Relaxed structures from a DFT study of the reaction O-BCl2* + H2O → O-BCl(OH)* + HCl (co-reactant's ligand exchange; following O-H* + BCl3 → O-BCl2* + HCl; the grafted B is bonded to one O of the surface) on α-cristobalite SiO2(101) with 4.9 single silanols per nm²

They can include metastable forms and reference structures, such as a clean host or a free molecule. Learned potentials proposed many of the starting structures, and made any amorphous part.

A slab (BCl2H17O65Si32), relaxed in r2SCAN+rVV10 with the first 40 atoms held:
117
Lattice="12.8567 0 0 -2.0524 12.6918 0 0 0 22.5" pbc="T T F"
H 7.08 2.814 6
H 3.353 5.987 6
H -0.375 9.16 6
H 8.755 12.333 6
H 1.73 0.184 6.474
H 10.859 3.357 6.474
H 7.132 6.53 6.474
H 3.405 9.703 6.474
O 5.86 1.102 7.332
O 2.133 4.275 7.332
O 11.262 7.448 7.332
O 7.535 10.621 7.332
Si 6.589 2.542 7.355
Si 2.862 5.715 7.355
Si -0.866 8.888 7.355
Si 8.264 12.061 7.355
Si 2.254 0.295 7.843
O 9.267 0.518 7.774
Si 11.383 3.467 7.843
O 5.539 3.691 7.774
Si 7.656 6.64 7.843
O 1.812 6.864 7.774
Si 3.929 9.813 7.843
O 10.941 10.037 7.774
O 0 2.816 7.898
O 9.129 5.989 7.898
O 5.402 9.162 7.898
O 1.675 12.335 7.898
Si 5.232 0.017 8.345
O 2.383 1.84 8.29
Si 1.505 3.19 8.345
O 11.512 5.013 8.29
Si 10.634 6.363 8.345
O 7.785 8.186 8.29
Si 6.907 9.536 8.345
O 4.058 11.358 8.29
O 7.806 2.577 8.414
O 4.078 5.75 8.414
O 0.351 8.923 8.414
O 9.481 12.096 8.414
Si 9.109 1.722 8.844
Si 1.646 8.064 8.846
O 10.407 2.679 8.863
Si 5.378 4.891 8.858
O 6.679 5.85 8.863
O 2.954 9.014 8.867
Si 10.778 11.237 8.85
O -0.773 12.19 8.864
O 5.262 0.65 9.832
O 1.539 3.84 9.819
O 10.667 7.012 9.82
O 6.902 10.154 9.84
O 8.952 1.127 10.338
O 1.404 7.477 10.33
O 10.561 10.655 10.339
O 5.206 4.326 10.365
O 0.181 2.103 11.225
O 9.225 5.342 11.226
O 1.846 11.603 11.216
Si 4.632 0.353 11.287
Si 0.915 3.545 11.273
Si 10.021 6.75 11.27
O 5.555 8.466 11.341
Si 6.316 9.894 11.319
O -0.142 4.707 11.644
O 9.012 7.95 11.64
O 3.594 1.52 11.684
O 5.284 11.079 11.716
Si 9.496 1.367 11.843
Si 1.94 7.619 11.845
Si -1.732 10.819 11.849
Si 5.703 4.479 11.902
O 3.419 6.985 11.96
O -0.261 10.167 11.959
O 10.952 0.728 12.086
O 7.191 3.887 12.104
O 9.607 2.932 12.2
O 5.79 6.036 12.344
O 2.102 9.169 12.283
Si 1.262 10.556 12.312
O -1.583 12.375 12.251
O 5.822 0.384 12.392
Si 12.507 1.069 12.362
O 2.098 3.578 12.372
Si 8.733 4.282 12.354
O 11.194 6.74 12.382
Si 4.918 7.391 12.375
O 7.51 9.957 12.401
O 8.439 0.615 12.813
Si 3.382 2.687 12.794
O 4.688 3.644 12.842
Si -0.362 5.859 12.763
O 0.936 6.821 12.826
Si 8.816 9.083 12.784
O 10.111 10.047 12.841
Si 5.133 12.303 12.752
O 1.483 11.271 13.734
O -0.147 1.743 13.827
O 8.949 4.921 13.833
O 4.858 8.05 13.872
H 0.748 1.695 14.194
O 2.97 2.071 14.233
H 9.855 4.899 14.171
O -0.742 5.186 14.195
O 8.459 8.419 14.219
H 5.696 8.151 14.339
O 5.013 11.667 14.271
H -0.294 4.372 14.445
H 8.949 7.642 14.502
H 3.24 9.26 14.645
H 3.444 1.337 14.652
H 3.88 10.719 14.79
B 1.727 10.802 15.032
H 5.411 12.18 14.98
O 3.143 10.11 15.11
Cl 0.549 9.519 15.61
Cl 1.909 12.256 16.184

A slab (BCl2H17O65Si32), relaxed in r2SCAN+rVV10 with the first 40 atoms held:
117
Lattice="12.8567 0 0 -2.0524 12.6918 0 0 0 22.5" pbc="T T F"
H 7.08 2.814 6
H 3.353 5.987 6
H -0.375 9.16 6
H 8.755 12.333 6
H 1.73 0.184 6.474
H 10.859 3.357 6.474
H 7.132 6.53 6.474
H 3.405 9.703 6.474
O 5.86 1.102 7.332
O 2.133 4.275 7.332
O 11.262 7.448 7.332
O 7.535 10.621 7.332
Si 6.589 2.542 7.355
Si 2.862 5.715 7.355
Si -0.866 8.888 7.355
Si 8.264 12.061 7.355
Si 2.254 0.295 7.843
O 9.267 0.518 7.774
Si 11.383 3.467 7.843
O 5.539 3.691 7.774
Si 7.656 6.64 7.843
O 1.812 6.864 7.774
Si 3.929 9.813 7.843
O 10.941 10.037 7.774
O 0 2.816 7.898
O 9.129 5.989 7.898
O 5.402 9.162 7.898
O 1.675 12.335 7.898
Si 5.232 0.017 8.345
O 2.383 1.84 8.29
Si 1.505 3.19 8.345
O 11.512 5.013 8.29
Si 10.634 6.363 8.345
O 7.785 8.186 8.29
Si 6.907 9.536 8.345
O 4.058 11.358 8.29
O 7.806 2.577 8.414
O 4.078 5.75 8.414
O 0.351 8.923 8.414
O 9.481 12.096 8.414
Si 9.109 1.722 8.847
O 10.408 2.678 8.863
Si 5.378 4.891 8.854
O 6.679 5.849 8.863
Si 1.65 8.062 8.852
O 2.951 9.022 8.865
Si 10.776 11.237 8.852
O -0.773 12.188 8.865
O 5.246 0.652 9.83
O 1.535 3.837 9.82
O 10.672 7.016 9.817
O 6.896 10.172 9.832
O 8.943 1.147 10.347
O 5.196 4.306 10.35
O 1.472 7.455 10.339
O 10.539 10.668 10.344
O 0.131 2.147 11.244
O 9.191 5.365 11.208
Si 4.588 0.419 11.284
Si 0.883 3.582 11.268
Si 9.996 6.769 11.254
O 5.475 8.525 11.305
Si 6.274 9.931 11.298
O 1.745 11.699 11.259
O 3.583 1.626 11.643
O -0.156 4.772 11.605
O 8.985 7.978 11.59
O 5.267 11.14 11.685
Si 9.45 1.397 11.865
Si 5.685 4.517 11.881
Si 1.938 7.675 11.874
Si 11.061 10.848 11.867
O -0.328 10.201 12.007
O 10.906 0.766 12.129
O 7.162 3.91 12.119
O 3.409 7.072 12.147
O 9.571 2.964 12.221
O 5.8 6.085 12.243
O 2.048 9.249 12.208
Si 1.196 10.61 12.327
O -1.645 12.407 12.26
O 5.773 0.441 12.393
Si 12.462 1.11 12.381
O 2.049 3.629 12.386
Si 8.702 4.319 12.351
O 11.15 6.764 12.386
Si 4.953 7.449 12.407
O 7.457 9.962 12.394
Si -0.387 5.901 12.746
Si 5.077 12.335 12.745
O 8.377 0.653 12.82
Si 3.357 2.763 12.782
O 4.648 3.737 12.845
O 0.885 6.898 12.826
Si 8.762 9.082 12.756
O 10.038 10.07 12.848
O -0.165 1.788 13.843
O 8.924 5.002 13.815
O 1.389 11.279 13.781
O 5.15 8.065 13.902
H 0.734 1.734 14.198
O 2.971 2.11 14.213
H 9.827 4.956 14.16
O -0.742 5.188 14.166
H 6.068 8.156 14.196
O 8.398 8.344 14.159
O 4.896 11.647 14.234
H -0.345 4.329 14.347
H 8.758 7.462 14.309
H 3.516 1.429 14.632
H 3.908 10.48 14.556
O 3.076 9.975 14.844
H 4.55 12.247 14.917
B 1.817 10.878 15.038
H 3.263 9.329 15.536
Cl 0.663 9.871 16.032
Cl 2.413 12.413 16.009

A slab (BCl2H17O65Si32), relaxed in r2SCAN+rVV10 with the first 40 atoms held:
117
Lattice="12.8567 0 0 -2.0524 12.6918 0 0 0 22.5" pbc="T T F"
H 7.08 2.814 6
H 3.353 5.987 6
H -0.375 9.16 6
H 8.755 12.333 6
H 1.73 0.184 6.474
H 10.859 3.357 6.474
H 7.132 6.53 6.474
H 3.405 9.703 6.474
O 5.86 1.102 7.332
O 2.133 4.275 7.332
O 11.262 7.448 7.332
O 7.535 10.621 7.332
Si 6.589 2.542 7.355
Si 2.862 5.715 7.355
Si -0.866 8.888 7.355
Si 8.264 12.061 7.355
Si 2.254 0.295 7.843
O 9.267 0.518 7.774
Si 11.383 3.467 7.843
O 5.539 3.691 7.774
Si 7.656 6.64 7.843
O 1.812 6.864 7.774
Si 3.929 9.813 7.843
O 10.941 10.037 7.774
O 0 2.816 7.898
O 9.129 5.989 7.898
O 5.402 9.162 7.898
O 1.675 12.335 7.898
Si 5.232 0.017 8.345
O 2.383 1.84 8.29
Si 1.505 3.19 8.345
O 11.512 5.013 8.29
Si 10.634 6.363 8.345
O 7.785 8.186 8.29
Si 6.907 9.536 8.345
O 4.058 11.358 8.29
O 7.806 2.577 8.414
O 4.078 5.75 8.414
O 0.351 8.923 8.414
O 9.481 12.096 8.414
Si 9.101 1.717 8.847
Si 5.38 4.894 8.848
Si 10.778 11.242 8.848
O 10.41 2.666 8.867
O 6.682 5.848 8.864
Si 1.649 8.064 8.852
O 2.953 9.018 8.864
O -0.772 12.192 8.867
O 5.267 0.666 9.825
O 10.655 6.996 9.828
O 6.951 10.168 9.825
O 1.537 3.778 9.851
O 8.869 1.117 10.327
O 5.196 4.319 10.344
O 1.444 7.481 10.343
O 10.555 10.71 10.357
O 5.559 8.453 11.24
O 1.882 11.577 11.164
Si 4.66 0.33 11.28
O 0.177 2.052 11.302
Si 0.926 3.494 11.313
O 9.355 5.241 11.274
Si 10.058 6.699 11.299
Si 6.339 9.872 11.284
O 3.605 1.487 11.702
O -0.103 4.67 11.694
O 9 7.849 11.69
O 5.304 11.05 11.659
Si 9.411 1.261 11.841
Si 5.756 4.49 11.854
Si 1.993 7.627 11.861
O -0.256 10.201 11.946
Si 11.107 10.789 11.87
O 10.885 0.589 11.951
O 7.225 3.851 12.012
O 3.475 7.009 11.99
O 9.587 2.808 12.263
O 5.848 6.036 12.298
O 2.102 9.182 12.295
Si 1.28 10.568 12.288
O 5.83 0.359 12.394
Si 12.379 1.02 12.353
O 2.104 3.489 12.427
Si 8.76 4.198 12.369
O 11.263 6.738 12.373
Si 5 7.408 12.351
O 7.518 9.878 12.383
O -1.653 12.335 12.423
O 8.417 0.479 12.84
Si 3.462 2.694 12.77
O 4.741 3.664 12.807
Si -0.309 5.857 12.786
O 0.999 6.803 12.83
Si 8.817 9.01 12.815
O 10.123 9.966 12.833
Si 5.082 12.178 12.797
O 1.466 11.374 13.662
O 12.49 1.75 13.81
O 5.213 8.019 13.839
O 8.843 4.815 13.86
H 4.929 8.919 14.038
H -0.793 12.471 14.142
H 9.703 5.066 14.214
O -0.673 5.213 14.232
O 4.865 11.424 14.211
O 3.252 2.093 14.288
O 8.65 8.417 14.302
H 11.957 1.412 14.534
H -0.202 4.417 14.492
H 7.809 8.004 14.521
H 2.319 0.854 14.65
H 4.044 1.842 14.783
H 4.128 11.691 14.779
B 0.929 11.533 14.938
O -0.171 12.663 14.875
Cl 0.098 10.066 15.624
Cl 2.233 12.273 16.08

A slab (BCl2H17O65Si32), relaxed in r2SCAN+rVV10 with the first 40 atoms held:
117
Lattice="12.8567 0 0 -2.0524 12.6918 0 0 0 22.5" pbc="T T F"
H 7.08 2.814 6
H 3.353 5.987 6
H -0.375 9.16 6
H 8.755 12.333 6
H 1.73 0.184 6.474
H 10.859 3.357 6.474
H 7.132 6.53 6.474
H 3.405 9.703 6.474
O 5.86 1.102 7.332
O 2.133 4.275 7.332
O 11.262 7.448 7.332
O 7.535 10.621 7.332
Si 6.589 2.542 7.355
Si 2.862 5.715 7.355
Si -0.866 8.888 7.355
Si 8.264 12.061 7.355
Si 2.254 0.294 7.843
O 9.266 0.518 7.774
Si 11.383 3.467 7.843
O 5.539 3.691 7.774
Si 7.656 6.64 7.843
O 1.812 6.864 7.774
Si 3.929 9.813 7.843
O 10.942 10.037 7.774
O 0 2.816 7.898
O 9.129 5.989 7.898
O 5.402 9.162 7.898
O 1.675 12.335 7.898
Si 5.232 0.017 8.345
O 2.383 1.84 8.29
Si 1.505 3.19 8.345
O 11.512 5.013 8.29
Si 10.634 6.363 8.345
O 7.785 8.186 8.29
Si 6.907 9.536 8.345
O 4.058 11.358 8.29
O 7.806 2.577 8.414
O 4.078 5.75 8.414
O 0.351 8.923 8.414
O 9.48 12.096 8.414
Si 9.11 1.721 8.844
Si 1.646 8.064 8.847
O 10.407 2.679 8.864
Si 5.378 4.891 8.859
O 6.678 5.85 8.863
O 2.955 9.014 8.868
Si 10.778 11.237 8.851
O -0.774 12.19 8.864
O 5.261 0.649 9.832
O 1.543 3.841 9.817
O 10.665 7.012 9.821
O 6.902 10.155 9.84
O 8.953 1.127 10.338
O 1.404 7.481 10.332
O 10.561 10.658 10.341
O 5.205 4.326 10.365
O 0.177 2.106 11.218
O 9.216 5.349 11.228
O 1.843 11.605 11.221
Si 4.63 0.355 11.288
Si 0.913 3.547 11.268
Si 10.018 6.753 11.271
O 5.55 8.47 11.34
Si 6.313 9.897 11.317
O -0.144 4.712 11.633
O 9.014 7.957 11.641
O 3.593 1.524 11.683
O 5.283 11.084 11.713
Si 9.494 1.371 11.844
Si 1.936 7.621 11.849
Si 5.7 4.482 11.903
Si -1.735 10.826 11.852
O 3.415 6.989 11.965
O -0.266 10.172 11.965
O 10.95 0.734 12.091
O 7.186 3.889 12.109
O 9.604 2.937 12.196
O 5.788 6.04 12.34
O 2.094 9.17 12.291
Si 1.258 10.56 12.318
O -1.586 12.382 12.252
O 5.82 0.388 12.393
Si 12.505 1.076 12.36
O 2.091 3.58 12.371
Si 8.729 4.286 12.355
O 11.191 6.739 12.384
Si 4.916 7.394 12.376
O 7.506 9.96 12.4
O 8.435 0.621 12.814
Si 3.377 2.69 12.794
O 4.682 3.65 12.843
Si -0.365 5.855 12.76
O 0.931 6.82 12.827
Si 8.813 9.088 12.785
O 10.105 10.056 12.844
Si 5.131 12.307 12.751
O 1.477 11.275 13.739
O -0.142 1.759 13.822
O 8.948 4.921 13.835
O 4.861 8.053 13.873
H 0.754 1.71 14.186
O 2.964 2.073 14.231
H 9.856 4.901 14.169
O -0.741 5.168 14.186
O 8.456 8.425 14.22
H 5.701 8.163 14.333
O 5.014 11.662 14.267
H -0.317 4.332 14.407
H 8.95 7.653 14.509
H 3.226 9.258 14.646
H 3.443 1.345 14.656
H 3.886 10.712 14.777
B 1.737 10.819 15.039
H 5.369 12.194 14.985
O 3.144 10.112 15.107
Cl 0.551 9.564 15.654
Cl 1.958 12.289 16.168

A slab (BCl2H15O64Si32), relaxed in r2SCAN+rVV10 with the first 40 atoms held:
114
Lattice="12.8567 0 0 -2.0524 12.6918 0 0 0 22.5" pbc="T T F"
H 7.08 2.814 6
H 3.353 5.987 6
H -0.375 9.16 6
H 8.755 12.333 6
H 1.73 0.184 6.474
H 10.859 3.357 6.474
H 7.132 6.53 6.474
H 3.405 9.703 6.474
O 5.86 1.102 7.332
O 2.133 4.275 7.332
O 11.262 7.448 7.332
O 7.535 10.621 7.332
Si 6.589 2.542 7.355
Si 2.862 5.715 7.355
Si -0.866 8.888 7.355
Si 8.264 12.061 7.355
Si 2.254 0.294 7.843
O 9.266 0.518 7.774
Si 11.383 3.467 7.843
O 5.539 3.691 7.774
Si 7.656 6.64 7.843
O 1.812 6.864 7.774
Si 3.929 9.813 7.843
O 10.942 10.037 7.774
O 0 2.816 7.898
O 9.129 5.989 7.898
O 5.402 9.162 7.898
O 1.675 12.335 7.898
Si 5.232 0.017 8.345
O 2.383 1.84 8.29
Si 1.505 3.19 8.345
O 11.512 5.013 8.29
Si 10.634 6.363 8.345
O 7.785 8.186 8.29
Si 6.907 9.536 8.345
O 4.058 11.358 8.29
O 7.806 2.577 8.414
O 4.078 5.75 8.414
O 0.351 8.923 8.414
O 9.48 12.096 8.414
Si 10.777 11.238 8.85
Si 9.107 1.719 8.854
O 10.408 2.676 8.863
Si 5.378 4.892 8.854
O 6.68 5.848 8.863
Si 1.651 8.064 8.853
O 2.95 9.024 8.864
O -0.773 12.189 8.866
O 5.234 0.645 9.835
O 1.521 3.838 9.819
O 10.661 7.011 9.82
O 6.93 10.181 9.821
O 1.472 7.48 10.35
O 10.554 10.663 10.343
O 8.931 1.149 10.354
O 5.193 4.321 10.354
O 9.197 5.353 11.228
O 5.445 8.541 11.23
Si 4.587 0.438 11.297
O 0.09 2.168 11.251
Si 0.854 3.596 11.263
Si 9.981 6.769 11.257
Si 6.247 9.948 11.259
O 1.711 11.728 11.292
O 3.59 1.658 11.644
O -0.173 4.799 11.594
O 8.963 7.978 11.582
O 5.246 11.168 11.586
Si 9.401 1.369 11.891
Si 5.672 4.552 11.887
Si 1.933 7.695 11.888
Si 11.031 10.864 11.875
O 7.14 3.938 12.14
O -0.356 10.223 12.078
O 10.873 0.764 12.15
O 5.793 6.123 12.238
O 3.407 7.107 12.162
O 2.034 9.272 12.235
O 9.518 2.938 12.255
Si 1.176 10.623 12.337
O -1.674 12.424 12.256
O 5.752 0.432 12.415
Si 12.425 1.126 12.387
O 2.02 3.645 12.38
Si 8.687 4.315 12.373
O 11.138 6.79 12.389
Si 4.956 7.495 12.377
O 7.404 9.952 12.39
Si -0.4 5.922 12.742
Si 8.722 9.085 12.742
O 8.341 0.596 12.832
Si 3.342 2.8 12.773
O 4.619 3.789 12.848
O 0.874 6.916 12.829
O 9.991 10.085 12.837
Si 5.034 12.269 12.762
O 8.92 5.008 13.83
O 5.203 8.177 13.835
O 1.353 11.301 13.818
O -0.187 1.795 13.85
O 8.372 8.345 14.148
H 0.724 1.774 14.177
O 2.943 2.152 14.205
H 9.82 4.949 14.179
O -0.756 5.208 14.161
H 6.111 8.136 14.169
O 4.769 11.54 14.182
H 8.745 7.47 14.302
H 5.016 10.614 14.282
H -0.33 4.369 14.366
H 3.505 1.505 14.649
B 1.899 11.081 15.016
Cl 2.394 9.493 15.565
Cl 2.049 12.445 16.134

A slab (BClH16O65Si32), relaxed in r2SCAN+rVV10 with the first 40 atoms held:
115
Lattice="12.8567 0 0 -2.0524 12.6918 0 0 0 22.5" pbc="T T F"
H 7.08 2.814 6
H 3.353 5.987 6
H -0.375 9.16 6
H 8.755 12.333 6
H 1.73 0.184 6.474
H 10.859 3.357 6.474
H 7.132 6.53 6.474
H 3.405 9.703 6.474
O 5.86 1.102 7.332
O 2.133 4.275 7.332
O 11.262 7.448 7.332
O 7.535 10.621 7.332
Si 6.589 2.542 7.355
Si 2.862 5.715 7.355
Si -0.866 8.888 7.355
Si 8.264 12.061 7.355
Si 2.254 0.295 7.843
O 9.267 0.518 7.774
Si 11.383 3.467 7.843
O 5.539 3.691 7.774
Si 7.656 6.64 7.843
O 1.812 6.864 7.774
Si 3.929 9.813 7.843
O 10.941 10.037 7.774
O 0 2.816 7.898
O 9.129 5.989 7.898
O 5.402 9.162 7.898
O 1.675 12.335 7.898
Si 5.232 0.017 8.345
O 2.383 1.84 8.29
Si 1.505 3.19 8.345
O 11.512 5.013 8.29
Si 10.634 6.363 8.345
O 7.785 8.186 8.29
Si 6.907 9.536 8.345
O 4.058 11.358 8.29
O 7.806 2.577 8.414
O 4.078 5.75 8.414
O 0.351 8.923 8.414
O 9.481 12.096 8.414
Si 9.106 1.72 8.851
O 10.409 2.674 8.864
Si 5.38 4.894 8.851
O 6.681 5.85 8.862
Si 1.65 8.062 8.851
O 2.949 9.023 8.864
Si 10.777 11.237 8.852
O -0.772 12.188 8.866
O 5.22 0.631 9.841
O 1.536 3.821 9.827
O 10.675 7.014 9.818
O 6.924 10.192 9.82
O 1.466 7.454 10.336
O 10.551 10.666 10.345
O 8.912 1.152 10.351
O 5.21 4.326 10.352
O 9.259 5.316 11.214
O 5.469 8.526 11.214
Si 4.603 0.437 11.318
O 0.143 2.131 11.269
Si 0.894 3.566 11.281
Si 10.019 6.745 11.26
Si 6.271 9.93 11.267
O 1.744 11.723 11.376
O -0.153 4.753 11.61
O 8.98 7.931 11.601
O 5.258 11.13 11.648
O 3.616 1.657 11.687
Si 9.436 1.35 11.872
Si 5.718 4.558 11.874
Si 1.956 7.654 11.866
Si 11.06 10.83 11.872
O -0.327 10.181 12.025
O 10.906 0.723 12.062
O 7.184 3.93 12.11
O 3.436 7.06 12.104
O 5.848 6.127 12.235
O 2.065 9.226 12.217
O 9.559 2.911 12.267
O -1.643 12.385 12.288
O 5.806 0.464 12.399
Si 12.446 1.082 12.38
O 2.058 3.633 12.398
Si 8.732 4.293 12.362
O 11.181 6.768 12.385
Si 4.972 7.477 12.353
O 7.439 9.926 12.383
Si 1.196 10.569 12.368
Si -0.367 5.888 12.748
Si 8.75 9.052 12.749
O 8.4 0.571 12.838
Si 3.394 2.819 12.806
O 4.671 3.809 12.844
O 0.917 6.87 12.826
O 10.026 10.042 12.836
Si 5.066 12.286 12.763
O -0.242 1.761 13.849
O 8.949 4.997 13.817
O 5.168 8.175 13.813
O 1.385 11.059 13.891
H 9.846 4.943 14.175
O -0.726 5.183 14.171
H 6.064 8.137 14.175
O 8.392 8.327 14.161
O 4.76 11.632 14.23
O 3.08 2.214 14.268
H 8.731 7.435 14.3
H 4.904 10.685 14.334
H 0.516 1.477 14.375
H -0.315 4.332 14.362
H 3.744 1.723 14.769
B 1.271 11.922 14.916
H 3.174 12.311 15.021
O 2.328 12.601 15.418
Cl -0.315 12.18 15.676

A slab (BClH16O65Si32), relaxed in r2SCAN+rVV10 with the first 40 atoms held:
115
Lattice="12.8567 0 0 -2.0524 12.6918 0 0 0 22.5" pbc="T T F"
H 7.08 2.814 6
H 3.353 5.987 6
H -0.375 9.16 6
H 8.755 12.333 6
H 1.73 0.184 6.474
H 10.859 3.357 6.474
H 7.132 6.53 6.474
H 3.405 9.703 6.474
O 5.86 1.102 7.332
O 2.133 4.275 7.332
O 11.262 7.448 7.332
O 7.535 10.621 7.332
Si 6.589 2.542 7.355
Si 2.862 5.715 7.355
Si -0.866 8.888 7.355
Si 8.264 12.061 7.355
Si 2.254 0.295 7.843
O 9.267 0.518 7.774
Si 11.383 3.467 7.843
O 5.539 3.691 7.774
Si 7.656 6.64 7.843
O 1.812 6.864 7.774
Si 3.929 9.813 7.843
O 10.941 10.037 7.774
O 0 2.816 7.898
O 9.129 5.989 7.898
O 5.402 9.162 7.898
O 1.675 12.335 7.898
Si 5.232 0.017 8.345
O 2.383 1.84 8.29
Si 1.505 3.19 8.345
O 11.512 5.013 8.29
Si 10.634 6.363 8.345
O 7.785 8.186 8.29
Si 6.907 9.536 8.345
O 4.058 11.358 8.29
O 7.806 2.577 8.414
O 4.078 5.75 8.414
O 0.351 8.923 8.414
O 9.481 12.096 8.414
Si 10.775 11.238 8.849
Si 9.108 1.72 8.853
O 10.408 2.677 8.863
Si 5.378 4.892 8.854
O 6.681 5.847 8.863
Si 1.65 8.064 8.855
O 2.951 9.022 8.864
O -0.773 12.187 8.866
O 5.241 0.641 9.837
O 1.53 3.831 9.822
O 10.668 7.007 9.821
O 6.931 10.175 9.823
O 10.532 10.665 10.34
O 8.934 1.154 10.355
O 5.188 4.325 10.356
O 1.463 7.497 10.358
O 0.112 2.131 11.234
O 9.211 5.325 11.211
O 5.469 8.505 11.226
Si 4.595 0.397 11.294
Si 0.87 3.564 11.264
Si 9.992 6.744 11.256
Si 6.26 9.92 11.262
O 1.742 11.674 11.259
O -0.169 4.755 11.601
O 8.965 7.942 11.59
O 5.248 11.127 11.606
O 3.587 1.604 11.66
Si 9.406 1.363 11.892
Si 5.666 4.532 11.891
Si 1.926 7.684 11.9
Si 11.029 10.841 11.867
O -0.356 10.198 12.025
O 10.88 0.76 12.147
O 7.142 3.926 12.127
O 3.405 7.097 12.147
O 9.518 2.928 12.279
O 5.78 6.097 12.274
O 2.021 9.25 12.302
Si 1.165 10.61 12.331
O -1.678 12.396 12.276
O 5.758 0.388 12.416
Si 12.435 1.107 12.382
O 2.032 3.603 12.383
Si 8.687 4.306 12.365
O 11.147 6.754 12.388
Si 4.952 7.478 12.377
O 7.42 9.926 12.39
Si -0.394 5.881 12.745
Si 8.732 9.053 12.747
O 8.348 0.581 12.826
Si 3.349 2.751 12.786
O 4.627 3.742 12.845
O 0.879 6.876 12.832
O 10.004 10.05 12.837
Si 5.049 12.244 12.766
O -0.173 1.798 13.837
O 8.907 5.024 13.815
O 5.177 8.186 13.829
O 1.275 11.336 13.779
H 0.741 1.78 14.158
O 2.962 2.113 14.222
H 9.806 4.97 14.169
O -0.745 5.16 14.162
H 6.082 8.161 14.17
O 8.387 8.311 14.154
O 4.836 11.534 14.207
H -0.386 4.278 14.31
H 8.695 7.403 14.26
H 4.929 10.575 14.26
H 3.496 1.418 14.641
B 1.92 11.38 14.955
O 2.104 12.604 15.526
Cl 2.432 9.906 15.795
H 2.621 12.579 16.335

A slab (BClH16O65Si32), relaxed in r2SCAN+rVV10 with the first 40 atoms held:
115
Lattice="12.8567 0 0 -2.0524 12.6918 0 0 0 22.5" pbc="T T F"
H 7.08 2.814 6
H 3.353 5.987 6
H -0.375 9.16 6
H 8.755 12.333 6
H 1.73 0.184 6.474
H 10.859 3.357 6.474
H 7.132 6.53 6.474
H 3.405 9.703 6.474
O 5.86 1.102 7.332
O 2.133 4.275 7.332
O 11.262 7.448 7.332
O 7.535 10.621 7.332
Si 6.589 2.542 7.355
Si 2.862 5.715 7.355
Si -0.866 8.888 7.355
Si 8.264 12.061 7.355
Si 2.254 0.295 7.843
O 9.267 0.518 7.774
Si 11.383 3.467 7.843
O 5.539 3.691 7.774
Si 7.656 6.64 7.843
O 1.812 6.864 7.774
Si 3.929 9.813 7.843
O 10.941 10.037 7.774
O 0 2.816 7.898
O 9.129 5.989 7.898
O 5.402 9.162 7.898
O 1.675 12.335 7.898
Si 5.232 0.017 8.345
O 2.383 1.84 8.29
Si 1.505 3.19 8.345
O 11.512 5.013 8.29
Si 10.634 6.363 8.345
O 7.785 8.186 8.29
Si 6.907 9.536 8.345
O 4.058 11.358 8.29
O 7.806 2.577 8.414
O 4.078 5.75 8.414
O 0.351 8.923 8.414
O 9.481 12.096 8.414
Si 9.111 1.723 8.846
Si 1.645 8.065 8.846
Si 10.775 11.237 8.849
O 10.409 2.681 8.861
Si 5.378 4.892 8.856
O 6.68 5.848 8.863
O 2.952 9.016 8.869
O -0.771 12.185 8.866
O 1.544 3.84 9.815
O 10.686 7.015 9.816
O 6.914 10.156 9.837
O 5.256 0.597 9.861
O 8.956 1.15 10.342
O 1.398 7.491 10.336
O 10.529 10.662 10.337
O 5.194 4.327 10.36
O 0.2 2.07 11.206
O 9.231 5.321 11.179
Si 4.648 0.333 11.334
Si 0.911 3.523 11.259
Si 10.021 6.731 11.251
O 5.505 8.488 11.291
Si 6.297 9.905 11.307
O 1.801 11.603 11.309
O -0.162 4.674 11.622
O 9.001 7.922 11.607
O 3.629 1.53 11.707
O 5.301 11.112 11.696
Si 9.469 1.377 11.861
Si 5.698 4.508 11.892
Si 1.92 7.599 11.857
Si 11.059 10.808 11.856
O 3.403 6.989 11.974
O -0.329 10.135 11.956
O 10.937 0.75 12.095
O 7.181 3.908 12.092
O 9.592 2.943 12.236
Si 8.724 4.298 12.335
O 5.791 6.069 12.31
O 2.042 9.151 12.338
Si 1.18 10.52 12.328
O -1.624 12.355 12.284
Si 12.492 1.07 12.361
O 2.091 3.577 12.357
O 11.184 6.71 12.375
Si 4.909 7.419 12.354
O 7.476 9.895 12.409
O 5.79 0.307 12.479
O 8.406 0.636 12.805
Si 3.39 2.716 12.789
O 4.68 3.689 12.845
Si -0.382 5.813 12.752
O 0.913 6.787 12.824
Si 8.784 9.022 12.778
O 10.056 10.023 12.845
Si 5.147 12.261 12.841
O -0.137 1.785 13.807
O 8.928 5.017 13.786
O 4.853 8.088 13.839
O 1.238 11.161 13.829
H 0.764 1.749 14.161
O 2.964 2.122 14.237
H 9.814 4.947 14.166
O -0.741 5.115 14.175
O 8.497 8.288 14.192
H -0.407 4.223 14.325
H 8.696 7.346 14.253
H 5.682 8.312 14.276
O 5.18 11.687 14.338
H 3.066 9.404 14.42
H 3.494 1.46 14.697
H 4.529 11.059 14.678
B 2.062 11.06 14.89
O 3.003 10.102 15.09
Cl 1.972 12.32 16.138
